Relaxed structures from a DFT study of the asymmetric 40.5° grain boundary (5 -14 3)/(-5 -13 6) (Σ23) in fluorite CoSi2

They can include metastable forms and reference structures, such as a clean host or a free molecule. Learned potentials proposed many of the starting structures, and made any amorphous part.

A form of the boundary (180 Co and 360 Si atoms), relaxed in r2SCAN:
540
Lattice="14.5572 0 -0.01 -4.8524 14.7181 0.0031 0.7336 -0.2838 31.9601" pbc="T T T"
Si 9.686 3.691 0.021
Co -2.426 7.359 0
Si 1.46 5.286 0.178
Co 3.884 8.946 0.199
Si 6.292 12.645 0.181
Co 10.188 10.559 0.339
Si -1.918 14.234 0.33
Si 7.76 6.878 0.355
Si 9.209 1.132 0.52
Si -0.474 8.465 0.509
Co 1.956 12.142 0.521
Si 0.968 2.712 0.701
Si 5.824 10.071 0.727
Co 8.236 13.769 0.695
Co 4.87 0.632 0.878
Si 7.26 4.327 0.89
Si -2.423 11.666 0.868
Co 11.153 2.26 1.054
Si -0.963 5.927 1.05
Si 3.884 13.274 1.053
Si 0.474 0.169 1.224
Co 2.923 3.839 1.202
Si 5.331 7.498 1.26
Si 6.795 1.774 1.417
Co 9.206 5.448 1.419
Si -2.909 9.12 1.388
Si 13.102 3.368 1.587
Co 0.986 7.048 1.585
Si 3.397 10.705 1.6
Si 4.854 4.964 1.733
Si 9.712 12.334 1.723
Co 7.283 8.622 1.766
Si 11.163 6.557 1.928
Co -0.939 10.225 1.901
Si 1.471 13.905 1.935
Si 12.599 0.807 2.096
Si 2.936 8.147 2.137
Co 5.339 11.847 2.129
Co -2.903 13.457 2.244
Si 4.373 2.399 2.269
Si 9.224 9.747 2.259
Co 8.266 0.32 2.455
Si 10.686 4.024 2.455
Si 1.007 11.344 2.454
Co -0.011 1.919 2.65
Si 2.435 5.589 2.617
Si 7.272 12.986 2.629
Co 6.292 3.548 2.848
Si -0.946 14.546 2.805
Si 8.724 7.185 2.859
Si 10.189 1.471 2.977
Co 12.638 5.137 2.999
Si 0.503 8.798 2.983
Si 1.941 3.028 3.115
Co 4.39 6.667 3.225
Si 6.8 10.386 3.159
Si -1.405 12.035 3.226
Co 10.684 8.31 3.33
Si 8.257 4.656 3.354
Si 0.011 6.268 3.515
Si 4.843 13.595 3.549
Co 2.445 9.913 3.581
Co 8.748 11.533 3.649
Si 1.447 0.458 3.682
Si 6.344 7.814 3.705
Si 7.808 2.117 3.817
Si -1.909 9.413 3.802
Co 0.52 13.088 3.897
Si 4.374 11.042 4.018
Co 11.626 0.045 4.051
Si -0.504 3.669 4.056
Co 3.371 1.594 4.19
Si -3.858 12.649 4.159
Si 5.807 5.237 4.309
Co 9.748 3.242 4.398
Si 12.172 6.915 4.384
Si 2.458 14.214 4.368
Si 13.573 1.128 4.527
Co 1.451 4.762 4.524
Si 3.875 8.418 4.573
Si 10.214 10.098 4.638
Si 5.295 2.73 4.745
Co 7.763 6.359 4.841
Si 11.656 4.358 4.912
Co -0.443 8.056 4.973
Si 1.916 11.658 4.994
Si 8.243 13.305 5.006
Si 3.399 5.834 5.115
Co 5.834 9.56 5.106
Co -2.31 11.234 5.11
Si 4.826 0.158 5.224
Si 9.702 7.569 5.27
Si 11.139 1.774 5.486
Si 1.516 9.158 5.457
Co 3.84 12.77 5.54
Si 2.852 3.297 5.6
Si 7.776 10.772 5.559
Co 6.782 1.283 5.658
Co -4.35 14.342 5.657
Si 9.297 4.961 5.856
Si 0.992 6.498 5.888
Si -0.401 12.37 5.869
Si 5.76 14 5.966
Si 2.466 0.829 6.139
Co 13.103 2.893 6.099
Si 8.738 2.35 6.231
Si 7.364 8.144 6.246
Si -0.879 9.89 6.274
Si 5.405 11.38 6.327
Co 4.709 4.299 6.429
Co 11.244 6.168 6.367
Si 0.584 4.046 6.502
Co 2.862 7.583 6.569
Si -2.77 12.975 6.57
Si 6.777 5.477 6.698
Co 9.248 9.433 6.71
Si 0.085 1.476 6.793
Si -1.405 7.302 6.941
Si 4.863 8.671 6.889
Si -3.287 10.458 6.883
Si 3.345 14.607 6.874
Co 7.303 12.671 7.006
Si 6.394 2.993 7.158
Si 12.777 4.802 7.164
Co 1.005 10.91 7.235
Co -0.937 14.193 7.244
Co 0.556 8.313 7.347
Co 10.099 0.975 7.391
Si 3.063 11.811 7.382
Si 5.859 0.591 7.541
Si 4.451 6.222 7.464
Co 1.897 2.544 7.632
Si 10.913 8.082 7.575
Si 8.997 14.061 7.631
Co 8.392 4.008 7.745
Si 9.17 11.553 7.732
Si 12.383 1.8 7.952
Co 0.175 5.796 7.96
Si 2.608 9.356 8.085
Co 6.295 7.244 8.177
Si 10.191 5.628 8.329
Co -1.825 9.459 8.373
Si 0.694 13.022 8.368
Si 3.973 3.159 8.525
Si 6.287 11.354 8.453
Co 2.854 5.139 8.645
Co -0.571 3.409 8.733
Co 9.131 7.703 8.848
Si -2.668 11.685 8.839
Si 6.703 14.046 8.774
Si 7.791 5.75 8.903
Si 1.805 7.21 9.032
Si 3.065 0.804 9.116
Si 0.589 1.429 9.114
Si 8.537 9.869 9.124
Si 5.123 8.896 9.211
Co 7.189 -0.062 9.27
Si 9.806 3.441 9.449
Si -0.29 11.016 9.386
Co 10.853 1.406 9.53
Si 6.358 2.134 9.497
Si -1.545 5.345 9.518
Si 3.435 12.739 9.466
Co -1.227 13.236 9.638
Si 10.896 9.368 9.813
Si 0.954 4.786 9.989
Si 4.195 6.544 9.958
Co 9.963 11.485 9.959
Si 9.205 13.681 10.008
Si 7.342 8.022 10.13
Co -0.151 6.917 10.235
Co 3.189 8.615 10.217
Si 12.158 3.081 10.327
Co 6.581 10.16 10.258
Si 8.66 1.466 10.438
Co 7.728 3.759 10.434
Co 11.076 5.131 10.475
Si 5.647 12.241 10.498
Si 5.22 -0.051 10.638
Co 4.357 2.136 10.582
Si -1.172 8.928 10.583
Si 2.27 10.594 10.588
Si 3.328 4.208 10.814
Si 10.046 7.2 10.846
Co 0.99 0.447 10.98
Si -3.105 12.99 10.961
Si 6.69 5.717 11.057
Co 7.177 13.745 11.113
Si -0.047 2.572 11.195
Si 8.099 11.567 11.232
Si 1.251 8.336 11.419
Si 4.647 9.964 11.461
Co 0.282 10.442 11.543
Si 12.476 6.682 11.585
Co 3.689 12.036 11.561
Si 2.733 14.124 11.572
Si 11.074 0.992 11.651
Si -0.684 12.51 11.741
Si 5.735 3.525 11.806
Si 9.138 5.076 11.777
Co 11.472 8.71 11.845
Si 2.422 1.966 11.98
Co 4.708 5.634 11.979
Co 1.39 4.054 12.088
Co 8.066 7.172 12.072
Si 10.524 10.819 12.074
Si 13.584 0.317 12.282
Si 3.718 7.717 12.307
Si 7.13 9.295 12.322
Si 0.364 6.111 12.352
Co 12.629 2.403 12.456
Co 9.061 0.831 12.637
Si 11.561 4.445 12.631
Si 5.213 13.491 12.581
Si 8.131 2.914 12.68
Si 1.727 11.868 12.73
Si 4.727 1.335 12.829
Si -1.623 10.209 12.843
Co 0.797 13.959 12.777
Si 9.536 8.633 13.085
Co -2.572 12.287 13.056
Si 6.105 7.056 13.242
Si -3.491 14.4 13.158
Si 2.785 5.478 13.26
Co 8.577 10.753 13.296
Si 7.627 12.861 13.366
Si -0.514 3.888 13.463
Co 1.774 7.544 13.487
Co 5.166 9.116 13.465
Co -1.546 5.916 13.647
Si 10.604 2.253 13.712
Si 0.801 9.631 13.694
Si 4.209 11.219 13.652
Co 9.61 4.296 13.841
Si 7.129 0.646 13.865
Co 6.196 2.751 13.921
Si 12.003 7.982 13.935
Si -1.116 13.776 14.039
Co 2.814 1.173 14.129
Si 5.208 4.821 14.131
Si 8.639 6.372 14.12
Si 1.841 3.244 14.26
Si 10.065 12.163 14.303
Co 9.121 14.243 14.404
Si 6.637 10.569 14.521
Si 13.012 1.604 14.575
Si 3.196 8.985 14.61
Co 5.702 12.661 14.635
Si -0.144 7.386 14.723
Si 9.569 0.031 14.775
Co 2.248 11.069 14.813
Si 11.06 5.756 14.898
Si 1.293 13.163 14.926
Si 7.653 4.151 15.044
Co -1.116 9.455 14.954
Si 4.266 2.587 15.194
Co 10.068 7.829 15.152
Si -2.111 11.522 15.163
Co 3.276 4.677 15.348
Co 6.669 6.227 15.269
Si 0.881 0.985 15.413
Si 9.07 9.902 15.372
Co -0.079 3.077 15.547
Si 5.712 8.32 15.533
Si 2.298 6.76 15.592
Si 7.185 14.073 15.687
Co 11.07 1.437 15.8
Si -1.086 5.139 15.767
Si 3.746 12.483 15.883
Co 7.634 -0.142 15.98
Si 10.099 3.526 15.957
Si 0.317 10.907 16.004
Si 6.671 1.951 16.077
Si 11.502 9.294 16.194
Co -0.654 12.997 16.161
Si 3.232 0.361 16.274
Si 4.704 6.114 16.427
Si 8.118 7.674 16.369
Co 10.496 11.357 16.414
Si 9.535 13.449 16.548
Si 1.346 4.532 16.589
Co 7.14 9.757 16.612
Co 3.748 8.207 16.692
Si 12.527 2.912 16.798
Co 0.349 6.605 16.809
Si 6.15 11.847 16.766
Si 2.764 10.283 16.916
Si 9.124 1.271 17.035
Co 11.533 4.979 17.006
Co 8.168 3.365 17.148
Si -0.643 8.678 17.063
Si 10.56 7.048 17.238
Si 0.847 14.403 17.186
Co 4.714 1.772 17.325
Si 3.78 3.865 17.44
Si 7.22 5.448 17.351
Si -2.595 12.83 17.386
Co 1.295 0.19 17.557
Si 0.351 2.27 17.658
Si 8.575 11.19 17.701
Si 1.777 8.062 17.84
Si 5.208 9.613 17.829
Co 7.602 13.261 17.832
Si 11.532 0.658 17.921
Si -1.586 6.452 18.026
Co 4.221 11.683 18.039
Co 0.806 10.138 18.12
Si 3.287 13.787 18.096
Si -0.187 12.181 18.249
Si 6.207 3.215 18.308
Si 9.616 4.802 18.267
Co 11.963 8.518 18.314
Co 5.251 5.318 18.495
Co 8.643 6.89 18.473
Si 10.93 10.546 18.498
Si 2.789 1.573 18.595
Co 1.839 3.681 18.665
Si 4.311 7.378 18.718
Si 7.632 8.956 18.701
Si 13.907 0.034 18.803
Co 12.988 2.147 18.904
Si 0.88 5.8 18.875
Si 12.04 4.225 19.117
Si 5.689 13.098 19.131
Co 9.62 0.475 19.183
Si 8.689 2.566 19.231
Si -1.144 9.989 19.329
Si 2.286 11.52 19.28
Co 1.356 13.603 19.323
Si 5.203 0.943 19.379
Co -2.212 12.03 19.504
Si 3.287 5.139 19.638
Si 10.053 8.323 19.609
Si 6.698 6.717 19.654
Si -3.168 14.117 19.679
Si -0.108 3.615 19.887
Co 2.35 7.262 19.888
Co 9.027 10.38 19.873
Co 5.709 8.8 19.981
Si 7.994 12.468 19.981
Co -1.055 5.724 20.115
Si 11.1 1.923 20.219
Si 1.278 9.358 20.183
Si 4.681 10.909 20.154
Si -0.658 13.442 20.31
Si 7.683 0.31 20.389
Co 6.728 2.398 20.4
Co 10.135 3.992 20.418
Si -2.06 7.752 20.376
Si 5.769 4.469 20.5
Si 9.165 6.098 20.541
Si 2.317 2.867 20.728
Co 3.239 0.688 20.847
Si 10.463 11.862 20.766
Si 3.726 8.717 20.904
Si 13.521 1.443 21
Co 9.426 13.987 20.981
Si 0.371 7.234 21.114
Si 7.088 10.226 21.146
Si 5.196 14.485 21.323
Si 8.147 3.839 21.372
Si 11.589 5.505 21.378
Co 6.06 12.298 21.378
Si 4.77 2.193 21.463
Co -0.659 9.303 21.486
Co 2.688 10.675 21.526
Si 1.756 12.967 21.523
Si -1.742 11.353 21.634
Co 3.835 4.273 21.703
Co 7.228 5.819 21.744
Co 10.568 7.517 21.725
Si 3.074 6.412 21.83
Si 1.211 0.753 21.952
Co 0.454 2.949 22.002
Si 6.221 7.89 22.002
Si 9.462 9.648 21.971
Si -0.48 5.066 22.148
Co 11.643 1.198 22.323
Si 11.962 9.088 22.443
Co -0.437 13.028 22.43
Si 6.981 1.695 22.494
Si 0.611 10.992 22.511
Si 4.058 12.3 22.463
Si 10.706 3.418 22.575
Si 5.293 5.538 22.75
Co 3.228 14.496 22.691
Si 1.88 4.564 22.837
Si 9.827 13.005 22.847
Si 7.352 13.63 22.844
Si 8.612 7.224 22.929
Si 13.084 2.749 23.121
Co 1.285 6.731 23.113
Si 2.626 8.684 23.057
Si 3.714 0.387 23.187
Co 10.988 11.025 23.228
Co 7.562 9.295 23.315
Si 6.444 11.275 23.436
Si 4.129 3.079 23.508
Si 9.723 1.412 23.592
Co 12.242 4.975 23.588
Si 0.225 8.805 23.631
Co 4.121 7.19 23.783
Si 7.808 5.078 23.875
Co 10.241 8.638 24.001
Si -1.966 12.634 24.009
Si 1.246 2.881 24.228
Co 2.025 10.425 24.215
Si 1.419 0.373 24.33
Co 8.519 11.89 24.328
Si -0.497 6.352 24.386
Si 4.557 13.843 24.419
Si 5.965 8.212 24.496
Si 7.354 2.623 24.578
Co 9.861 6.121 24.614
Co 0.318 13.459 24.57
Co 11.353 0.241 24.716
Co 9.411 3.524 24.726
Si -2.36 9.631 24.797
Si 4.023 11.441 24.803
Co 3.114 1.763 24.955
Si 11.822 7.132 25.019
Si 7.071 -0.174 25.086
Si 13.704 3.975 25.077
Si 5.554 5.762 25.072
Si 10.331 12.957 25.168
Co 1.168 5.001 25.25
Si 3.639 8.957 25.262
Si 13.187 1.458 25.391
Co 7.555 6.851 25.392
Co 5.708 10.134 25.532
Si 9.832 10.388 25.458
Si 5.011 3.054 25.634
Co -0.827 8.266 25.593
Si 11.295 4.544 25.686
Si 3.053 6.29 25.715
Si 1.678 12.084 25.73
Si 7.95 13.604 25.821
Co -2.686 11.54 25.861
Si 4.657 0.434 25.994
Si 10.817 2.064 26.092
Si 9.424 7.936 26.073
Si 1.12 9.472 26.104
Co 14.766 0.092 26.304
Co 3.635 13.151 26.302
Co 6.577 1.664 26.42
Si 2.64 3.662 26.402
Si 7.565 11.137 26.36
Si 8.9 5.276 26.504
Si -0.722 12.66 26.474
Si 0.714 6.865 26.691
Si 5.591 14.275 26.737
Si 7.017 8.6 26.845
Co 12.727 3.2 26.85
Co 4.583 4.874 26.854
Si 2.173 1.128 26.954
Si 8.501 2.776 26.966
Co 10.86 6.378 26.988
Si -1.24 10.075 27.048
Co 2.653 8.074 27.12
Si 5.122 11.704 27.216
Si 0.202 4.336 27.323
Si 6.542 6.016 27.387
Co 8.966 9.671 27.436
Si -3.156 13.306 27.433
Si 7.958 0.219 27.592
Si -1.756 7.519 27.577
Co 0.669 11.191 27.563
Si 4.61 9.197 27.652
Si 14.275 1.785 27.802
Co 7.045 12.84 27.771
Si 6.043 3.392 27.942
Si 10.92 10.764 27.905
Co -1.21 14.389 27.91
Co 9.896 1.346 28.064
Si 2.608 12.316 28.144
Si 12.325 5.021 28.158
Co 1.669 2.901 28.312
Si 4.073 6.62 28.256
Si 8.97 13.976 28.279
Si 5.573 0.839 28.412
Co 7.971 4.521 28.38
Si 10.405 8.166 28.445
Co -0.267 6.124 28.631
Si 2.159 9.777 28.606
Si 11.821 2.399 28.734
Co 6.027 7.766 28.736
Si 3.617 4.048 28.801
Si 8.475 11.406 28.846
Si 9.914 5.636 28.978
Co -2.222 9.297 28.961
Si 0.227 12.963 28.983
Si 1.693 7.249 29.101
Co 4.124 10.886 29.113
Si 11.362 -0.112 29.155
Si 3.145 1.448 29.332
Si 7.982 8.844 29.344
Co 10.427 12.515 29.311
Si 9.41 3.09 29.506
Si -0.269 10.41 29.506
Co 2.15 14.114 29.505
Co 13.319 0.976 29.717
Si 1.192 4.687 29.701
Si 6.044 12.035 29.691
Co 5.078 2.587 29.832
Si 7.481 6.287 29.824
Si -2.182 13.627 29.865
Si 8.946 0.529 30.026
Si -0.747 7.877 30.033
Co 11.356 4.209 30.059
Si 0.705 2.1 30.238
Co 3.133 5.812 30.195
Si 5.562 9.47 30.228
Si 7.02 3.729 30.36
Co 9.431 7.386 30.375
Si -2.685 11.065 30.373
Co 1.211 8.986 30.542
Si 3.622 12.66 30.544
Si 13.325 5.314 30.573
Si 5.086 6.936 30.701
Si 9.942 14.265 30.737
Co 7.494 10.594 30.759
Si 6.532 1.159 30.907
Si 11.38 8.507 30.91
Co -0.737 12.174 30.907
Si 12.84 2.768 31.093
Si 3.156 10.106 31.071
Co 5.547 13.802 31.083
Si 4.593 4.362 31.234
Co 2.18 0.665 31.266
Si 9.448 11.721 31.259
Co 8.46 2.292 31.44
Si 1.207 13.302 31.441
Si 10.89 5.969 31.452
Si 12.335 0.2 31.631
Co 0.228 3.875 31.621
Si 2.657 7.555 31.605
Si 4.125 1.789 31.779
Co 6.533 5.488 31.762
Si 8.957 9.147 31.782
Si 0.731 10.743 31.94
